Relaxed structures: amorphous SiO2/HfO2 with an oxide layer of 75% Lu and 25% Nd

Each slab has the added oxide between SiO2 below and HfO2 above. Learned potentials melted, quenched and relaxed it. DFT then relaxed only its middle, for up to 12 steps.

A slab (Hf24Lu6Nd2O108Si24), relaxed in r2SCAN:
164
Lattice="10.5 0 0 0 10.5 0 0 0 29" pbc="T T F"
O 0.125 0.099 5.212
O 0.422 7.996 5.269
O 2.744 9.601 5.418
O 8.546 9.056 5.515
O 8.246 1.367 5.636
Si 1.164 9.407 5.677
O 7.656 3.997 5.82
O 8.871 6.288 5.779
Si 9.131 0.048 5.918
Si 9.46 7.758 5.999
O 4.395 0.877 6.368
O 6.388 6.367 6.355
O 4.925 8.612 6.433
Si 7.792 2.586 6.626
Si 7.702 5.45 6.555
Si 3.871 9.848 6.603
O 3.899 6.18 7.076
Si 5.206 7.167 7.116
O 3.931 3.467 7.18
O 6.352 2.299 7.279
O 1.158 9.436 7.289
Si 4.771 2.083 7.411
O 9.299 10.493 7.548
O 9.624 7.905 7.635
O 8.867 2.793 7.837
Si 3.706 4.853 8.011
Si 10.282 9.322 8.095
O 7.91 5.144 8.16
O 3.472 9.816 8.191
O 2.251 5.004 8.71
O 5.641 7.363 8.681
O 4.45 1.598 8.925
Si 8.786 3.986 8.948
O 4.923 4.888 9.187
O 10.276 4.485 9.305
Si 3.988 0.087 9.491
O 10.442 9.472 9.683
Si 1.194 4.998 9.932
Si 5.251 6.394 9.921
O 5.131 9.664 10.115
O 7.841 9.251 10.245
O 6.674 1.153 10.306
O 8.059 3.698 10.36
O 1.223 6.52 10.51
O 2.775 0.256 10.578
O 3.837 6.799 10.553
Lu 5.865 2.964 10.703
Si 6.578 10.142 10.747
Si 9.314 9.6 10.898
O 6.417 6.312 10.998
O 1.66 3.987 11.064
Nd 0.682 1.89 11.446
O 9.291 0.593 11.462
Si 2.5 6.908 11.451
O 4.205 3.142 11.775
O 2.452 8.422 11.994
O 9.705 8.51 12.025
Si 8.306 3.752 12.073
Si 2.639 10.019 12.078
O 6.41 9.869 12.329
O 7.046 2.878 12.548
O 8.213 5.294 12.48
O 9.608 3.038 12.584
Si 6.923 6.295 12.605
O 1.296 0.04 12.743
O 2.51 6.026 12.793
O 3.93 10.425 12.913
Hf 2.99 3.983 12.967
O 7.572 7.643 13.221
O 1.808 2.493 13.329
O 5.69 5.842 13.478
Si 8.998 8.406 13.51
Si 5.341 9.898 13.55
Lu 8.272 1.435 13.998
O 8.817 9.873 14.156
O 5.944 0.692 14.36
O 9.929 7.413 14.421
O 5.079 8.597 14.4
Nd 1.85 7.606 14.692
Lu 1.248 0.935 14.798
O 3.779 4.063 14.777
O 9.943 2.071 15.172
Lu 5.408 6.753 15.397
O 2.062 9.644 15.532
Si 5.896 1.21 15.911
O 7.234 2.14 15.949
O 3.312 6.489 15.915
O 2.092 2.498 16.069
Si 3.514 3.277 16.152
O 7.353 6.058 16.159
Lu 9.523 6.351 16.246
O 4.659 2.15 16.262
O 0.748 4.887 16.432
Hf 0.234 2.921 16.817
O 0.792 7.531 16.923
O 6.056 10.462 16.879
O 0.471 0.722 17.266
O 3.466 4.23 17.493
O 8.98 4.048 17.599
Hf 1.894 9.649 17.595
Hf 2.188 6.066 17.668
O 5.882 7.73 17.697
O 3.288 0.452 17.78
O 8.543 7.748 17.789
O 8.35 0.74 17.969
O 6.215 4.31 18.007
O 3.02 7.908 18.046
Hf 7.4 2.626 18.053
Hf 7.073 6.128 18.227
Hf 7.238 9.436 18.168
O 0.397 2.67 18.88
O 0.553 5.843 19.031
O 5.791 2.137 19.083
Hf 9.936 0.716 19.203
O 0.603 9.575 19.218
Hf 4.564 4.206 19.341
Hf 4.336 0.751 19.391
Lu 10.012 7.768 19.372
Hf 4.519 7.87 19.367
Hf 9.871 4.313 19.489
O 5.762 9.59 19.469
O 3.194 5.817 19.593
O 5.65 6.097 19.66
O 8.489 2.615 19.824
O 8.47 5.892 19.779
O 8.542 9.521 19.816
O 3.373 2.556 19.883
O 3.271 9.503 19.955
O 4.414 0.75 21.487
O 9.666 0.751 21.499
O 4.414 4.257 21.492
O 9.665 4.254 21.5
O 4.413 7.75 21.489
O 9.666 7.748 21.499
O 1.887 0.75 21.685
O 7.138 0.751 21.689
O 1.884 4.254 21.68
O 7.139 4.252 21.689
O 1.884 7.747 21.686
O 7.138 7.752 21.692
Hf 3.003 2.503 21.967
Hf 8.256 2.501 21.98
Hf 3.004 6.001 21.972
Hf 8.256 6.003 21.983
Hf 3.002 9.499 21.969
Hf 8.254 9.502 21.981
Hf 0.421 0.749 23.08
Hf 5.664 0.75 23.074
Hf 0.422 4.25 23.081
Hf 5.668 4.251 23.077
Hf 0.419 7.748 23.084
Hf 5.663 7.751 23.078
O 4.371 2.502 23.441
O 4.371 9.502 23.442
O 1.568 2.503 23.496
O 6.812 2.501 23.501
O 9.626 2.501 23.454
O 1.568 5.996 23.503
O 4.37 6.01 23.45
O 6.812 5.999 23.505
O 9.623 6.007 23.46
O 1.569 9.498 23.502
O 6.813 9.502 23.505
O 9.627 9.503 23.453

A slab (Hf24Lu6Nd2O108Si24), relaxed in r2SCAN:
164
Lattice="10.5 0 0 0 10.5 0 0 0 29" pbc="T T F"
O 7.008 1.477 5.249
O 7.602 4.289 5.282
O 7.91 9.407 5.334
O 3.692 1.853 5.449
O 3.615 4.779 5.55
O 8.846 6.849 5.507
O 2.352 7.379 5.625
O 5.194 10.15 5.653
O 0.074 8.82 5.857
Si 6.789 10.482 5.893
Si 7.038 2.917 6.019
O 2.514 9.981 5.951
Si 9.007 8.393 6.06
Si 3.836 0.393 6.203
Si 3.943 3.288 6.204
Si 7.943 5.652 6.154
Si 1.629 8.667 6.346
Si 2.973 6.073 6.372
O 6.534 6.389 6.467
O 5.534 3.272 6.559
O 1.665 5.462 7.123
O 8.116 2.613 7.185
O 2.869 3.189 7.433
O 4.109 6.675 7.378
O 8.678 5.124 7.518
O 6.96 10.434 7.514
O 0.127 3.354 7.737
O 8.649 8.45 7.659
O 3.984 0.674 7.809
Si 5.672 6.67 7.798
Si 1.584 4.051 7.901
Si 9.042 3.619 8.033
O 1.655 8.47 7.972
Si 7.398 9.168 8.434
O 6.181 8.06 8.494
O 5.913 5.393 8.766
Si 3.935 0.243 9.431
O 1.71 4.568 9.474
Si 1.48 8.676 9.519
O 9.048 3.455 9.623
O 2.909 9.406 9.909
O 7.993 9.577 9.857
O 1.061 7.175 9.966
O 5.258 10.134 10.045
O 0.34 9.619 10.148
O 3.339 1.56 10.217
Si 5.688 4.851 10.286
O 4.302 4.021 10.364
Si 1.731 5.817 10.496
O 6.758 3.693 10.632
Si 8.293 3.578 11.03
Si 3.803 2.75 11.243
O 3.096 6.335 11.194
O 5.888 6.069 11.307
Si 7.759 9.634 11.43
Nd 4.61 8.3 11.521
O 8.678 5.053 11.736
Si 0.321 9.92 11.749
O 0.884 5.318 11.843
O 6.996 0.436 11.975
O 7.011 8.359 12.023
O 1.036 0.761 12.131
O 5.052 2.185 12.119
O 8.716 2.524 12.114
O 9.21 9.939 12.173
O 2.794 3.292 12.402
O 0.922 8.637 12.572
Si 10.003 5.289 12.699
Si 5.613 0.831 12.78
O 4.527 10.188 12.931
Lu 7.223 6.451 12.978
O 9.582 6.829 13.127
Lu 2.912 5.531 13.209
O 4.638 6.968 13.54
Lu 8.609 1.183 13.636
Lu 2.042 1.486 13.79
Si 0.276 7.795 13.828
O 10.045 4.369 13.96
O 6.417 1.33 14.13
O 6.394 4.961 14.365
O 1.436 6.779 14.358
O 0.012 1.352 14.649
O 9.987 8.679 14.898
O 2.193 10.234 15.04
O 4.316 2.699 15.134
Hf 6.284 3.153 15.114
O 1.854 3.252 15.207
O 7.246 7.409 15.22
O 3.561 5.235 15.274
Hf 5.36 6.695 15.432
O 8.221 2.477 15.495
Lu 10.268 3.292 15.744
Si 3.279 3.687 15.838
Lu 0.085 10.341 16.185
O 4.511 8.241 16.396
Hf 3.234 9.854 16.629
O 8.444 10.174 16.664
Nd 1.919 6.184 16.829
Hf 8.277 8.176 16.856
O 6.349 3.251 17.062
O 4.362 0.798 17.175
O 0.107 4.824 17.228
O 5.35 5.823 17.224
O 3.087 4.002 17.401
O 10.053 1.723 17.531
O 10.355 8.118 17.535
O 1.661 0.143 17.62
Hf 7.932 1.808 17.578
O 6.745 8.329 17.997
O 2.715 8.266 18.066
O 8.09 5.923 18.169
Hf 6.446 4.794 18.548
Hf 4.948 7.935 18.625
O 6.693 1.004 18.738
O 8.135 3.424 18.83
Hf 4.762 1.189 19.043
Hf 9.624 4.826 18.992
O 2.374 5.926 19.046
Hf 0.899 1.321 19.077
O 2.728 2.107 19.208
Hf 0.987 8.15 19.176
O 5.053 3.316 19.547
Hf 3.036 4.131 19.478
O 4.824 9.748 19.561
O 0.365 3.22 19.681
O 5.436 6.304 19.686
O 10.48 6.508 19.738
O 0.363 9.96 19.739
O 3.942 1.208 21.336
O 9.192 1.191 21.335
O 3.943 4.702 21.329
O 9.192 4.691 21.33
O 3.942 8.21 21.332
O 9.192 8.194 21.333
O 1.222 1.201 21.531
O 6.472 1.199 21.528
O 1.221 4.699 21.531
O 6.471 4.699 21.525
O 1.219 8.204 21.532
O 6.471 8.202 21.527
Hf 0.107 2.948 21.817
Hf 5.356 2.949 21.814
Hf 0.109 6.448 21.816
Hf 5.359 6.45 21.811
Hf 0.105 9.951 21.82
Hf 5.355 9.951 21.818
Hf 2.692 1.204 22.922
Hf 7.941 1.194 22.92
Hf 2.697 4.701 22.917
Hf 7.944 4.694 22.915
Hf 2.694 8.204 22.919
Hf 7.942 8.194 22.918
O 6.795 2.947 23.342
O 9.236 2.942 23.288
O 1.546 2.953 23.347
O 3.99 2.957 23.291
O 6.799 6.447 23.339
O 9.241 6.438 23.288
O 1.552 6.453 23.342
O 3.993 6.454 23.283
O 6.794 9.947 23.346
O 9.236 9.939 23.294
O 1.545 9.956 23.349
O 3.987 9.955 23.293

A slab (Hf24Lu6Nd2O108Si24), relaxed in r2SCAN:
164
Lattice="10.5 0 0 0 10.5 0 0 0 29" pbc="T T F"
O 0.666 5.363 5.076
O 9.705 2.914 5.158
O 2.442 7.147 5.446
O 4.953 0.424 5.517
O 10.183 0.298 5.585
O 7.594 1.298 5.596
O 0.193 8.203 5.683
O 2.316 9.972 5.683
Si 9.18 1.547 5.935
Si 10.303 4.247 5.892
O 4.221 5.457 5.924
Si 0.956 6.766 5.899
O 5.508 2.968 6.052
O 4.506 8.368 6.145
Si 0.749 9.684 6.148
Si 6.073 1.426 6.199
O 6.653 5.391 6.19
Si 3.874 9.891 6.22
O 9.153 5.271 6.351
Si 3.725 6.947 6.382
Si 5.353 4.503 6.569
O 0.578 3.699 7.213
Si 7.882 5.614 7.195
O 9.308 1.839 7.533
O 0.909 6.389 7.499
O 6.154 0.969 7.765
O 7.91 7.113 7.846
O 0.769 9.697 7.782
O 3.804 10.355 7.784
O 3.369 6.848 7.978
O 5.13 4.514 8.19
Si 10.492 2.656 8.309
O 7.689 4.542 8.416
Si 4.909 0.551 8.733
O 1.204 1.643 8.686
Si 2.011 6.292 8.684
Si 0.862 0.107 9.131
Si 6.323 4.628 9.273
O 2.192 4.849 9.415
O 4.346 1.899 9.46
Si 7.63 7.143 9.477
O 9.982 3.454 9.598
O 6.893 8.506 9.84
O 9.928 0.102 9.9
O 6.433 6.096 9.908
O 1.69 7.324 9.902
O 5.158 10.179 10.07
O 8.962 6.819 10.343
O 1.975 10.253 10.268
O 6.175 3.524 10.398
O 4.2 7.777 10.462
Si 5.514 8.723 10.659
Si 4.889 2.601 10.806
Si 2.406 4.594 10.999
Si 2.761 7.476 11.123
Si 10.052 3.461 11.204
O 3.702 3.681 11.281
Si 9.544 0.392 11.473
O 1.058 3.992 11.683
O 9.863 1.982 11.76
O 9.05 4.576 11.782
O 2.723 5.976 11.827
Si 8.982 6.224 11.888
Si 1.885 10.173 11.905
O 8.125 10.422 11.899
O 5.328 1.959 12.174
O 2.317 8.59 12.211
O 5.754 8.614 12.255
O 0.257 10.076 12.312
O 7.561 6.609 12.512
O 2.586 0.762 12.788
O 10.228 6.706 12.78
Si 6.388 7.42 13.3
Nd 6.599 0.421 13.522
Nd 4.643 3.971 13.644
O 5.328 6.32 13.778
Lu 0.914 5.079 14.041
Lu 0.305 8.529 14.068
O 8.239 1.665 14.341
O 2.559 3.704 14.314
O 7.12 8.511 14.257
O 4.853 2.01 14.762
Lu 2.379 1.309 14.924
O 1.394 6.901 14.963
O 1.893 9.612 15.013
O 9.965 4.171 15.128
O 9.581 9.249 15.645
Hf 9.043 2.576 15.818
O 0.349 1.36 16.036
O 6.477 10.473 15.995
Hf 7.651 8.809 16.218
O 7.035 3.257 16.278
Lu 2.514 8.077 16.309
Hf 5.654 1.749 16.54
O 7.079 6.997 16.502
O 3.563 0.861 16.671
Hf 10.299 10.459 17.393
Lu 7.148 5.161 17.474
O 8.654 1.275 17.607
O 4.332 8.411 17.717
O 4.828 3.323 17.813
O 9.143 3.809 17.823
O 1.678 6.561 17.812
O 1.672 9.383 17.923
O 8.81 9.091 17.996
O 1.665 3.855 18.148
Hf 3.71 10.301 18.317
Lu 3.495 5.043 18.409
O 5.528 0.786 18.529
Hf 0.081 5.214 18.473
O 8.741 6.21 18.47
O 5.548 5.895 18.678
O 0.207 1.258 19.084
Hf 8.886 2.455 19.249
Hf 5.068 7.61 19.537
O 3.225 1.27 19.6
Hf 5.09 2.435 19.588
Hf 1.669 2.508 19.631
Hf 1.71 7.828 19.573
Hf 8.856 7.864 19.585
O 7.019 3.176 19.811
O 0.185 6.507 19.944
O 3.326 6.561 19.867
O 6.918 8.477 19.997
O 3.493 3.74 20.107
O 10.411 3.74 20.057
O 10.497 9.009 20.09
O 3.483 9.077 20.072
O 1.707 2.51 21.727
O 5.21 2.508 21.722
O 8.709 2.512 21.721
O 1.716 7.761 21.709
O 5.21 7.759 21.72
O 8.709 7.762 21.712
O 1.715 5.036 21.911
O 5.213 5.035 21.912
O 8.713 5.039 21.91
O 1.714 10.291 21.906
O 5.215 10.287 21.918
O 8.711 10.289 21.913
Hf 3.463 3.92 22.206
Hf 6.963 3.922 22.201
Hf 10.462 3.924 22.206
Hf 3.462 9.173 22.198
Hf 6.963 9.174 22.203
Hf 10.463 9.176 22.192
Hf 1.712 1.255 23.307
Hf 5.213 1.259 23.307
Hf 8.713 1.26 23.305
Hf 1.716 6.513 23.295
Hf 5.214 6.506 23.302
Hf 8.714 6.511 23.298
O 3.459 0.11 23.726
O 6.965 0.11 23.734
O 10.465 0.112 23.723
O 3.462 2.552 23.681
O 6.96 2.553 23.676
O 10.456 2.556 23.683
O 3.465 5.362 23.727
O 6.964 5.36 23.726
O 10.465 5.367 23.725
O 3.457 7.805 23.672
O 6.966 7.802 23.675
O 10.464 7.807 23.662

A slab (Hf24Lu6Nd2O108Si24), relaxed in r2SCAN:
164
Lattice="10.5 0 0 0 10.5 0 0 0 29" pbc="T T F"
O 9.567 7.525 5.091
O 6.724 8.22 5.07
O 1.742 6.793 5.547
O 4.538 7.1 5.591
Si 8.147 7.855 5.859
Si 5.357 8.448 6.008
Si 0.199 6.823 6.069
O 7.968 3.675 6.24
O 10.166 5.298 6.319
Si 3.17 6.574 6.319
O 4.016 9.436 6.35
O 6.979 1.038 6.532
O 5.403 3.307 6.52
O 3.407 5.007 6.571
O 8.493 9.266 6.641
O 7.877 6.436 6.704
Si 6.842 2.643 6.868
Si 8.683 5.002 6.925
O 6.141 8.973 7.365
Si 7.304 10.127 7.353
Si 4.506 4.257 7.487
O 0.11 7.643 7.471
O 3.148 7.397 7.724
Si 3.329 9.028 7.799
O 1.824 9.548 8.048
O 5.345 5.358 8.4
O 6.963 2.756 8.478
O 3.683 3.305 8.498
O 8.854 4.557 8.499
Si 0.592 8.653 8.635
O 7.638 0.006 8.879
O 1.464 1.674 9.057
O 9.391 1.949 9.125
O 4.172 9.455 9.115
O 10.077 9.801 9.119
Si 8.366 3.169 9.204
Si 0.07 0.903 9.632
Si 2.585 2.745 9.56
O 0.996 7.764 9.914
Si 5.651 5.661 9.956
O 1.972 4.105 10.21
O 4.817 7.01 10.242
Si 6.97 0.118 10.398
O 7.182 6.013 10.392
Si 4.596 8.594 10.468
O 6.08 1.521 10.695
O 3.556 2.103 10.709
O 5.208 4.269 10.672
O 8.046 3.402 10.766
O 5.958 9.401 10.8
Si 5.002 2.712 11.103
O 0.288 0.849 11.206
O 9.403 7.102 11.391
Si 0.484 7.383 11.381
O 8.034 0.242 11.587
O 10.425 4.089 11.648
Si 1.475 4.521 11.692
O 3.47 8.524 11.656
Si 7.914 6.527 11.764
O 1.385 6.142 11.874
Si 8.95 3.746 12.052
O 0.921 8.586 12.469
O 7.021 7.52 12.581
O 5.224 2.79 12.7
O 8.196 5.092 12.671
O 2.288 3.903 12.907
Lu 6.983 1.549 13.037
Si 2.538 8.572 12.988
O 8.905 2.545 13.101
Nd 10.103 0.383 13.245
O 2.919 10.061 13.575
O 2.468 7.474 14.215
O 7.97 0.109 14.312
Nd 3.693 3.096 14.391
O 9.021 7.009 14.492
Lu 7.28 8.313 14.524
O 4.904 8.654 14.482
O 5.074 0.873 14.641
Si 4.143 10.044 14.687
O 1.02 1.057 15.019
Lu 8.004 5.051 14.964
O 7.079 3.028 15.089
O 6.369 6.348 15.272
Lu 0.392 6.962 15.261
Lu 4.373 6.792 15.534
O 3.44 4.829 15.893
O 10.044 4.936 15.896
Lu 6.945 1.11 16.031
O 10.36 8.857 16.023
O 3.181 10.152 16.086
Si 2.011 0.889 16.231
O 6.54 9.443 16.255
O 2.824 2.284 16.498
O 4.427 7.592 17.547
O 5.848 2.176 17.629
O 1.415 0.334 17.69
O 1.41 5.537 17.724
O 8.356 0.158 17.784
Hf 2.939 4.084 17.755
Hf 10.077 4.388 17.792
O 8.16 5.353 17.786
O 8.433 8.053 17.842
O 1.469 8.205 17.928
Hf 10.117 9.232 17.882
O 4.92 4.825 18.073
Hf 6.763 9.223 18.135
O 8.682 2.885 18.183
Hf 3.224 9.15 18.232
O 4.937 10.236 18.208
O 0.998 3.054 18.386
Hf 6.744 3.905 18.354
O 3.373 2.525 19.185
Hf 4.806 6.466 19.343
Hf 8.343 1.348 19.432
Hf 5.027 1.378 19.352
Hf 1.579 1.464 19.432
Hf 1.401 6.745 19.4
Hf 8.361 6.695 19.364
O 6.481 7.687 19.442
O 10.138 7.869 19.574
O 10.091 5.312 19.718
O 3.045 0.041 19.848
O 10.205 0.409 19.752
O 3.035 5.259 19.768
O 3.219 7.809 19.754
O 6.792 0.025 19.86
O 6.678 2.601 19.908
O 6.68 5.271 19.904
O 1.4 1.209 21.514
O 4.912 1.21 21.511
O 8.405 1.216 21.511
O 1.409 6.458 21.506
O 4.904 6.461 21.509
O 8.404 6.464 21.506
O 1.406 3.929 21.702
O 4.905 3.931 21.699
O 8.405 3.936 21.706
O 1.403 9.181 21.703
O 4.904 9.183 21.708
O 8.404 9.186 21.702
Hf 3.155 5.047 21.989
Hf 6.654 5.05 21.989
Hf 10.156 5.048 21.989
Hf 3.154 10.295 21.994
Hf 6.654 10.302 21.996
Hf 10.154 10.301 21.995
Hf 1.404 2.462 23.097
Hf 4.906 2.464 23.093
Hf 8.405 2.463 23.098
Hf 1.403 7.709 23.092
Hf 4.904 7.71 23.095
Hf 8.403 7.714 23.091
O 3.157 1.167 23.464
O 6.659 1.169 23.471
O 10.152 1.168 23.472
O 3.155 3.609 23.519
O 6.652 3.612 23.518
O 10.156 3.611 23.521
O 3.155 6.415 23.464
O 6.653 6.418 23.463
O 10.157 6.417 23.46
O 3.151 8.857 23.523
O 6.655 8.859 23.521
O 10.152 8.858 23.519

A slab (Hf24Lu6Nd2O108Si24), relaxed in r2SCAN:
164
Lattice="10.5 0 0 0 10.5 0 0 0 29" pbc="T T F"
O 8.241 4.316 5.089
O 5.349 4.508 5.222
O 0.232 5.026 5.209
O 10.277 2.437 5.611
O 2.716 5.594 5.622
O 0.695 7.567 5.679
Si 9.689 3.949 5.795
Si 6.854 4.629 5.904
O 0.072 10.287 5.857
Si 1.188 6.043 6.026
O 2.595 9.152 6.038
O 8.18 1.117 6.051
Si 3.985 4.705 6.148
O 5.634 1.477 6.271
Si 0.996 9.025 6.346
Si 9.772 1.103 6.409
O 3.477 3.138 6.386
O 6.851 6.189 6.414
O 5.046 8.304 6.851
Si 7.044 1.832 6.966
Si 4.295 1.884 7.083
O 6.988 3.467 7.056
Si 3.743 9.258 7.187
O 3.729 0.395 7.401
O 9.613 4.097 7.422
O 4.532 5.652 7.398
Si 5.669 6.847 7.353
O 0.929 5.877 7.637
O 0.747 9.041 7.956
O 9.845 1.242 8.061
O 7.288 1.22 8.462
O 4.702 2.615 8.468
Si 10.188 5.199 8.46
O 3.22 8.6 8.58
O 8.946 6.193 8.745
O 6.398 7.083 8.778
Si 8.733 0.777 9.088
Si 1.731 8.51 9.18
O 8.695 9.719 9.394
O 2.954 4.291 9.644
Si 7.653 6.603 9.723
Si 3.737 2.824 9.833
O 0.384 4.728 9.834
O 1.758 6.99 9.81
O 2.632 1.593 9.996
Si 1.854 5.362 10.191
O 1.599 9.563 10.393
O 9.056 1.579 10.472
O 7.169 5.412 10.751
O 7.983 7.79 10.777
Si 8.096 9.395 10.914
Si 2.136 0.474 11.091
O 4.721 2.725 11.056
O 6.827 10.326 11.209
Nd 6.832 2.146 11.41
O 2.088 5.526 11.771
Si 9.72 0.971 11.94
O 0.827 1.089 11.852
O 9.308 9.882 11.925
O 5.152 6.733 11.977
O 3.267 10.438 12.116
Si 6.439 5.808 12.235
Nd 3.423 7.887 12.579
O 6.039 4.293 12.791
O 8.882 1.879 12.946
Si 1.428 5.452 13.262
O 7.453 6.434 13.291
O 0.213 6.464 13.448
O 6.259 1.872 13.619
O 1.038 3.923 13.628
Lu 4.357 0.623 13.923
Si 5.61 3.345 14.061
O 2.721 6.062 14.086
O 4.058 2.93 14.227
O 4.125 8.977 14.398
Lu 8.986 6.424 14.612
Si 0.221 3.639 15.033
O 9.242 4.335 15.007
Lu 8.241 2.158 15.08
O 2.635 0.555 15.292
O 10.438 2.122 15.415
O 6.442 3.754 15.376
O 8.208 0.11 15.47
O 5.012 0.809 16.085
O 1.177 4.43 16.123
Hf 2.812 6.055 16.124
O 1.798 7.926 16.063
O 8.97 8.026 16.052
Lu 3.257 2.48 16.185
Hf 3.198 9.364 16.187
Si 8.455 9.468 16.509
O 3.994 4.57 16.621
O 4.253 7.28 16.887
Lu 5.961 4.185 17.494
O 7.091 9.379 17.524
O 7.18 2.29 17.555
O 9.562 9.871 17.736
O 6.794 6.192 17.782
O 1.776 9.898 17.795
O 1.852 2.543 17.895
O 1.834 6.016 17.936
O 9.716 5.958 17.93
Lu 0.511 7.849 17.935
Hf 5.728 0.857 17.978
O 4.525 2.49 18.001
O 4.418 9.599 17.985
O 9.812 2.638 18.058
Hf 5.757 7.838 18.174
Hf 0.538 0.973 18.317
Hf 0.499 4.355 18.289
Hf 8.287 2.533 19.381
O 7.249 4.246 19.376
Hf 8.293 6.028 19.373
O 7.201 0.712 19.539
Hf 3.191 2.676 19.526
Hf 8.374 9.532 19.529
Hf 3.023 9.706 19.515
Hf 3.081 6.086 19.569
O 2.033 7.927 19.574
O 7.212 7.872 19.675
O 1.912 0.917 19.82
O 1.892 4.329 19.77
O 4.417 4.461 19.834
O 4.565 7.621 19.826
O 9.747 7.941 19.831
O 4.486 0.838 19.895
O 9.761 0.777 19.91
O 9.709 4.374 19.943
O 3.339 2.598 21.573
O 8.588 2.592 21.573
O 3.338 6.093 21.573
O 8.587 6.096 21.573
O 3.337 9.592 21.572
O 8.587 9.594 21.574
O 0.618 2.593 21.769
O 5.867 2.593 21.771
O 0.616 6.089 21.77
O 5.866 6.095 21.768
O 0.614 9.592 21.77
O 5.867 9.594 21.77
Hf 4.755 0.843 22.054
Hf 10.003 0.843 22.055
Hf 4.753 4.344 22.056
Hf 10.003 4.341 22.056
Hf 4.753 7.844 22.055
Hf 10.002 7.84 22.055
Hf 2.091 2.592 23.159
Hf 7.34 2.593 23.16
Hf 2.09 6.09 23.159
Hf 7.339 6.094 23.158
Hf 2.089 9.591 23.157
Hf 7.341 9.593 23.16
O 3.387 0.845 23.524
O 8.637 0.846 23.531
O 3.386 4.346 23.531
O 8.634 4.344 23.528
O 3.388 7.843 23.53
O 8.638 7.843 23.531
O 0.946 0.843 23.582
O 6.195 0.843 23.585
O 0.944 4.341 23.586
O 6.193 4.345 23.583
O 0.946 7.841 23.58
O 6.196 7.846 23.582

A slab (Hf24Lu6Nd2O108Si24), relaxed in r2SCAN:
164
Lattice="10.5 0 0 0 10.5 0 0 0 29" pbc="T T F"
O 6.974 1.133 5.068
O 4.211 0.313 5.249
O 1.548 0.157 5.293
O 9.504 0.503 5.258
O 8.792 3.213 5.258
Si 8.408 1.641 5.657
O 10.424 8.464 5.786
Si 5.689 0.572 5.919
O 9.564 5.928 5.906
Si 2.854 0.858 5.965
O 3.076 2.492 6.04
Si 0.152 10.073 5.952
Si 8.686 4.574 6.203
O 7.142 5.053 6.185
O 6.045 9.573 6.413
Si 9.586 7.378 6.683
O 4.683 4.481 6.802
O 8.088 7.968 6.783
O 5.433 1.809 6.955
Si 4.251 2.934 7.101
Si 5.97 5.375 7.249
O 8.391 1.663 7.292
O 5.741 6.997 7.328
Si 6.633 8.383 7.326
O 2.651 0.529 7.575
O 0.504 2.255 7.63
O 0.215 10.229 7.587
O 9.149 4.119 7.697
Si 9.465 2.589 8.094
Si 1.196 0.878 8.209
O 10.138 7.206 8.217
O 3.826 2.789 8.641
O 6.43 4.784 8.684
O 6.766 9.087 8.768
O 9.44 2.397 9.692
O 1.408 0.526 9.78
Si 10.336 7.339 9.779
O 8.056 0.361 10.075
Si 3.524 3.264 10.122
O 10.397 8.884 10.14
O 2.125 4.06 10.209
Si 6.125 5.046 10.227
Si 6.78 9.899 10.232
O 1.118 6.518 10.378
O 8.988 6.663 10.39
O 5.564 0.521 10.614
O 4.734 4.244 10.664
O 7.543 4.407 10.839
O 5.926 6.491 10.784
Si 8.934 1.416 10.916
Si 0.67 10.079 10.893
O 3.522 2.067 11.226
Si 1.308 5.099 11.165
Si 8.853 5.346 11.289
O 10.272 4.565 11.393
O 6.889 8.978 11.524
O 10.158 0.587 11.603
Si 4.881 1.325 11.845
O 1.52 9.293 12.041
O 8.28 2.159 12.142
O 2.107 5.173 12.577
Lu 6.675 7.231 12.579
O 5.484 2.64 12.653
O 8.327 5.753 12.747
O 4.555 0.351 13.1
Lu 7.328 3.687 13.072
Lu 4.024 4.242 13.169
O 5.67 5.42 13.613
Si 1.167 8.843 13.569
O 10.31 7.793 13.763
O 2.3 7.912 14.245
O 0.871 10.154 14.419
O 7.586 7.589 14.61
Si 4.922 0.648 14.672
O 7.957 4.009 15.02
Nd 1.227 5.81 14.95
Si 9.175 7.735 14.98
O 6.476 0.941 15.052
O 3.048 4.202 15.132
O 3.979 1.855 15.234
O 4.706 9.733 15.414
Lu 6.676 5.64 15.688
O 9.182 9.155 15.758
O 9.548 6.515 15.986
Si 3.955 3.253 16.135
Hf 0.065 0.096 16.21
O 5.472 3.811 16.153
Lu 3.128 8.641 16.244
Lu 7.351 2.487 16.251
Nd 6.841 9.3 16.394
O 9.223 1.481 16.469
O 5.524 7.283 16.532
O 2.227 6.727 16.575
O 2.025 0.01 16.884
O 3.41 2.949 17.642
O 7.255 5.439 17.883
O 0.443 5.151 18.093
O 10.212 10.137 18.104
O 7.568 7.896 18.205
O 7.349 0.037 18.328
O 7.649 2.747 18.289
Hf 9.223 6.448 18.348
O 3.701 8.061 18.283
O 3.961 5.491 18.357
O 0.376 7.679 18.367
Hf 2.433 1.282 18.5
O 0.473 2.229 18.463
Hf 5.579 6.73 18.529
Hf 2.088 6.467 18.602
Hf 9.064 1.299 18.739
O 4.191 0.349 18.805
Hf 0.425 3.859 19.716
Hf 3.984 4.012 19.811
Hf 7.319 4.02 19.784
O 9.121 5.108 19.822
Hf 0.294 9.13 19.794
Hf 7.578 9.174 19.796
Hf 3.704 9.286 19.852
O 1.914 10.351 19.855
O 5.754 5.335 20.048
O 2.113 5.044 20.053
O 5.646 8.229 20.095
O 2.38 2.577 20.186
O 5.606 2.794 20.25
O 9.111 7.796 20.208
O 9.16 2.644 20.312
O 2.109 7.84 20.274
O 9.142 10.407 20.278
O 0.402 3.808 21.924
O 3.895 3.808 21.921
O 7.406 3.806 21.924
O 0.401 9.057 21.917
O 3.898 9.056 21.916
O 7.406 9.056 21.918
O 0.399 1.28 22.118
O 3.897 1.279 22.116
O 7.403 1.278 22.113
O 0.398 6.527 22.116
O 3.901 6.528 22.116
O 7.399 6.526 22.112
Hf 2.148 2.395 22.407
Hf 5.649 2.393 22.4
Hf 9.151 2.397 22.405
Hf 2.148 7.642 22.398
Hf 5.651 7.643 22.401
Hf 9.15 7.644 22.399
Hf 0.398 5.057 23.51
Hf 3.898 5.056 23.508
Hf 7.399 5.059 23.507
Hf 0.399 10.304 23.504
Hf 3.898 10.304 23.503
Hf 7.401 10.307 23.503
O 2.148 0.95 23.933
O 5.65 0.952 23.925
O 9.149 0.954 23.932
O 2.151 3.761 23.884
O 5.646 3.761 23.872
O 9.154 3.762 23.882
O 2.148 6.204 23.931
O 5.651 6.204 23.933
O 9.145 6.205 23.93
O 2.152 9.007 23.873
O 5.65 9.011 23.871
O 9.152 9.011 23.874
